Relaxed crystal structures

Ag2CdTeI2 (Imm2), relaxed in r2SCAN+rVV10:
{"group": "Imm2", "cell": {"a": 4.605, "b": 13.966, "c": 6.487}, "sites": [["Cd", "2a", 0, 0, 0], ["Ag", "4d", 0, 0.3422, -0.0269], ["Te", "2b", 0, 0.5, 0.7314], ["I", "4d", 0, 0.1683, 0.7365]]}

Ag2CdTeI2 (Pmn21), relaxed in r2SCAN+rVV10:
{"group": "Pmn2_1", "cell": {"a": 4.594, "b": 13.838, "c": 6.523}, "sites": [["Cd", "2a", 0, 0.0694, 0.005], ["Ag", "2a", 0, 0.7583, 1.0059], ["Ag", "2a", 0, 0.4124, 1.0364], ["Te", "2a", 0, 0.9111, 0.7444], ["I", "2a", 0, 0.2515, 0.7683], ["I", "2a", 0, 0.5802, 0.7856]]}

In4SnTeI4 (I4), relaxed in r2SCAN+rVV10:
{"group": "I4", "cell": {"a": 10.749, "c": 6.762}, "sites": [["Sn", "2a", 0, 0, 0.025], ["Te", "2a", 0, 0, 0.4629], ["In", "8c", 0.2912, 0.0796, 0.4815], ["I", "8c", 0.2739, 0.1104, -0.02]]}

Ag2ZnTeI2 (Pmn21), relaxed in r2SCAN+rVV10:
{"group": "Pmn2_1", "cell": {"a": 4.383, "b": 13.717, "c": 6.387}, "sites": [["Zn", "2a", 0, 0.0666, 0], ["Ag", "2a", 0, 0.7738, -0.0086], ["Ag", "2a", 0, 0.4075, 0.0314], ["Te", "2a", 0, 0.9264, 0.7252], ["I", "2a", 0, 0.2392, 0.7827], ["I", "2a", 0, 0.5849, 0.8085]]}

Ag2ZnTeI2 (P3m1), relaxed in r2SCAN+rVV10:
{"group": "P3m1", "cell": {"a": 4.402, "c": 11.44}, "sites": [["Zn", "1a", 0, 0, 0], ["Te", "1b", "1/3", "2/3", 0.0611], ["Ag", "1b", "1/3", "2/3", 0.2971], ["I", "1c", "2/3", "1/3", 0.4114], ["Ag", "1c", "2/3", "1/3", 0.651], ["I", "1a", 0, 0, 0.7591]]}

Ag2ZnTeI2 (P3m1), relaxed in r2SCAN+rVV10:
{"group": "P3m1", "cell": {"a": 4.402, "c": 22.898}, "sites": [["Zn", "1a", 0, 0, 0], ["Te", "1b", "1/3", "2/3", 0.0309], ["Zn", "1b", "1/3", "2/3", 0.1501], ["Te", "1c", "2/3", "1/3", 0.1823], ["Ag", "1c", "2/3", "1/3", 0.3003], ["I", "1a", 0, 0, 0.3571], ["Ag", "1a", 0, 0, 0.4768], ["I", "1b", "1/3", "2/3", 0.5316], ["Ag", "1b", "1/3", "2/3", 0.6513], ["I", "1c", "2/3", "1/3", 0.7061], ["Ag", "1c", "2/3", "1/3", 0.8259], ["I", "1a", 0, 0, 0.8798]]}

Ag2ZnTeI2 (Imm2), relaxed in r2SCAN+rVV10:
{"group": "Imm2", "cell": {"a": 4.397, "b": 41.598, "c": 6.303}, "sites": [["Zn", "2a", 0, 0, 0], ["Zn", "4d", 0, 0.4529, 0.022], ["Ag", "4d", 0, 0.1019, 1.0089], ["Ag", "4d", 0, 0.34, 0.0489], ["Ag", "4d", 0, 0.2231, 0.0458], ["Te", "2b", 0, 0.5, 0.7418], ["Te", "4d", 0, 0.0505, 0.7496], ["I", "4d", 0, 0.3959, 0.8028], ["I", "4d", 0, 0.1641, 0.8277], ["I", "4d", 0, 0.281, 0.8261]]}

Ag2ZnTeI2 (P63mc), relaxed in r2SCAN+rVV10:
{"group": "P6_3mc", "cell": {"a": 4.392, "c": 22.958}, "sites": [["Zn", "2b", "1/3", "2/3", 0], ["Te", "2b", "1/3", "2/3", 0.5308], ["Ag", "2b", "1/3", "2/3", 0.6484], ["I", "2b", "1/3", "2/3", 0.2059], ["Ag", "2b", "1/3", "2/3", 0.3251], ["I", "2b", "1/3", "2/3", 0.8799]]}

K2TeI6 (P21/c), relaxed in r2SCAN+rVV10:
{"group": "P2_1/n", "cell": {"a": 7.89, "b": 8.268, "c": 11.348, "beta": 90.54}, "sites": [["K", "4e", 0.9713, 0.5853, 0.2532], ["Te", "2a", 0, 0, 0], ["I", "4e", 0.0897, 0.9953, 0.2532], ["I", "4e", 0.3062, 0.1969, 0.9534], ["I", "4e", 0.1926, 0.6976, 0.9619]]}

Ag2ZnTeI2 (P3m1), relaxed in r2SCAN:
{"group": "P3m1", "cell": {"a": 4.441, "c": 11.501}, "sites": [["Zn", "1a", 0, 0, 0], ["Te", "1b", "1/3", "2/3", 0.0601], ["Ag", "1b", "1/3", "2/3", 0.2963], ["I", "1c", "2/3", "1/3", 0.4103], ["Ag", "1c", "2/3", "1/3", 0.6507], ["I", "1a", 0, 0, 0.7583]]}
